Relaxed structures: RaCd2P2

In RaCd2P2, one P atom in 12 was replaced by S, Ge or Te. All runs used one cell of 30 atoms, in which the atoms and the lattice relaxed.

S substituting for P in RaCd2P2 (P-3m1), 1 in 12, relaxed in r2SCAN:
{"group": "P31m", "cell": {"a": 7.776, "c": 15.503}, "sites": [["Cd", "1a", 0, 0, 0.18], ["Cd", "1a", 0, 0, 0.6863], ["Cd", "2b", "1/3", "2/3", 0.1834], ["Cd", "2b", "1/3", "2/3", 0.6863], ["Cd", "3c", 0, 0.3338, 0.8144], ["Cd", "3c", 0, 0.3526, 0.3118], ["P", "1a", 0, 0, 0.8627], ["P", "2b", "1/3", "2/3", 0.3652], ["P", "2b", "1/3", "2/3", 0.8633], ["P", "3c", 0, 0.3322, 0.1398], ["P", "3c", 0, 0.3347, 0.6373], ["Ra", "3c", 0, 0.6661, 0.9981], ["Ra", "3c", 0, 0.6694, 0.5029], ["S", "1a", 0, 0, 0.362]]}

S substituting for P in RaCd2P2 (P-3m1), 1 in 12, relaxed in PBEsol:
{"group": "P31m", "cell": {"a": 7.671, "c": 15.266}, "sites": [["Cd", "1a", 0, 0, 0.1792], ["Cd", "1a", 0, 0, 0.6859], ["Cd", "2b", "1/3", "2/3", 0.1837], ["Cd", "2b", "1/3", "2/3", 0.686], ["Cd", "3c", 0, 0.3336, 0.8147], ["Cd", "3c", 0, 0.3507, 0.3123], ["P", "1a", 0, 0, 0.8634], ["P", "2b", "1/3", "2/3", 0.3661], ["P", "2b", "1/3", "2/3", 0.8638], ["P", "3c", 0, 0.3326, 0.1386], ["P", "3c", 0, 0.3346, 0.6366], ["Ra", "3c", 0, 0.6657, 0.9982], ["Ra", "3c", 0, 0.6691, 0.5029], ["S", "1a", 0, 0, 0.362]]}

S substituting for P in RaCd2P2 (P-3m1), 1 in 12, relaxed in HSE06:
{"group": "P31m", "cell": {"a": 7.744, "c": 15.52}, "sites": [["Cd", "1a", 0, 0, 0.3133], ["Cd", "1a", 0, 0, 0.8191], ["Cd", "2b", "1/3", "2/3", 0.3139], ["Cd", "2b", "1/3", "2/3", 0.8176], ["Cd", "3c", 0, 0.3333, 0.1856], ["Cd", "3c", 0, 0.3518, 0.6883], ["P", "1a", 0, 0, 0.1367], ["P", "2b", "1/3", "2/3", 0.1371], ["P", "2b", "1/3", "2/3", 0.635], ["P", "3c", 0, 0.3313, 0.8603], ["P", "3c", 0, 0.3335, 0.3626], ["Ra", "3c", 0, 0.6655, 0.0019], ["Ra", "3c", 0, 0.6681, 0.497], ["S", "1a", 0, 0, 0.6367]]}

Ge substituting for P in RaCd2P2 (P-3m1), 1 in 12, spin-polarized, relaxed in r2SCAN:
{"group": "P31m", "cell": {"a": 7.725, "c": 15.67}, "sites": [["Cd", "1a", 0, 0, 0.3137], ["Cd", "1a", 0, 0, 0.8109], ["Cd", "2b", "1/3", "2/3", 0.3126], ["Cd", "2b", "1/3", "2/3", 0.8144], ["Cd", "3c", 0, 0.6668, 0.186], ["Cd", "3c", 0, 0.6672, 0.6868], ["Ge", "1a", 0, 0, 0.6334], ["P", "1a", 0, 0, 0.1376], ["P", "2b", "1/3", "2/3", 0.1375], ["P", "2b", "1/3", "2/3", 0.6405], ["P", "3c", 0, 0.666, 0.8646], ["P", "3c", 0, 0.6674, 0.3618], ["Ra", "3c", 0, 0.3323, 0.9997], ["Ra", "3c", 0, 0.3394, 0.4992]]}

Ge substituting for P in RaCd2P2 (P-3m1), 1 in 12, spin-polarized, relaxed in PBEsol:
{"group": "P31m", "cell": {"a": 7.626, "c": 15.421}, "sites": [["Cd", "1a", 0, 0, 0.3138], ["Cd", "1a", 0, 0, 0.8115], ["Cd", "2b", "1/3", "2/3", 0.3128], ["Cd", "2b", "1/3", "2/3", 0.8148], ["Cd", "3c", 0, 0.3332, 0.1858], ["Cd", "3c", 0, 0.3335, 0.6865], ["Ge", "1a", 0, 0, 0.632], ["P", "1a", 0, 0, 0.1366], ["P", "2b", "1/3", "2/3", 0.1367], ["P", "2b", "1/3", "2/3", 0.6396], ["P", "3c", 0, 0.3323, 0.3627], ["P", "3c", 0, 0.3335, 0.8655], ["Ra", "3c", 0, 0.66, 0.4992], ["Ra", "3c", 0, 0.6677, 0.9997]]}

Te substituting for P in RaCd2P2 (P-3m1), 1 in 12, relaxed in r2SCAN:
{"group": "P31m", "cell": {"a": 7.83, "c": 15.644}, "sites": [["Cd", "1a", 0, 0, 0.3119], ["Cd", "1a", 0, 0, 0.8302], ["Cd", "2b", "1/3", "2/3", 0.3103], ["Cd", "2b", "1/3", "2/3", 0.8204], ["Cd", "3c", 0, 0.3333, 0.1841], ["Cd", "3c", 0, 0.3742, 0.6915], ["P", "1a", 0, 0, 0.1371], ["P", "2b", "1/3", "2/3", 0.1365], ["P", "2b", "1/3", "2/3", 0.6339], ["P", "3c", 0, 0.3325, 0.3595], ["P", "3c", 0, 0.3364, 0.8628], ["Ra", "3c", 0, 0.659, 0.4915], ["Ra", "3c", 0, 0.6669, 0.0033], ["Te", "1a", 0, 0, 0.6405]]}

Te substituting for P in RaCd2P2 (P-3m1), 1 in 12, relaxed in PBEsol:
{"group": "P31m", "cell": {"a": 7.73, "c": 15.388}, "sites": [["Cd", "1a", 0, 0, 0.1687], ["Cd", "1a", 0, 0, 0.6878], ["Cd", "2b", "1/3", "2/3", 0.1803], ["Cd", "2b", "1/3", "2/3", 0.6892], ["Cd", "3c", 0, 0.6275, 0.3089], ["Cd", "3c", 0, 0.6669, 0.8164], ["P", "1a", 0, 0, 0.8638], ["P", "2b", "1/3", "2/3", 0.3671], ["P", "2b", "1/3", "2/3", 0.8641], ["P", "3c", 0, 0.6638, 0.1361], ["P", "3c", 0, 0.6678, 0.6397], ["Ra", "3c", 0, 0.3336, 0.997], ["Ra", "3c", 0, 0.3414, 0.5084], ["Te", "1a", 0, 0, 0.3591]]}

Te substituting for P in RaCd2P2 (P-3m1), 1 in 12, relaxed in HSE06:
{"group": "P31m", "cell": {"a": 7.794, "c": 15.662}, "sites": [["Cd", "1a", 0, 0, 0.1716], ["Cd", "1a", 0, 0, 0.6883], ["Cd", "2b", "1/3", "2/3", 0.1791], ["Cd", "2b", "1/3", "2/3", 0.6895], ["Cd", "3c", 0, 0.3325, 0.8158], ["Cd", "3c", 0, 0.3728, 0.3086], ["P", "1a", 0, 0, 0.8638], ["P", "2b", "1/3", "2/3", 0.3656], ["P", "2b", "1/3", "2/3", 0.8632], ["P", "3c", 0, 0.3318, 0.6405], ["P", "3c", 0, 0.3344, 0.137], ["Ra", "3c", 0, 0.6581, 0.5083], ["Ra", "3c", 0, 0.6657, 0.9967], ["Te", "1a", 0, 0, 0.3609]]}
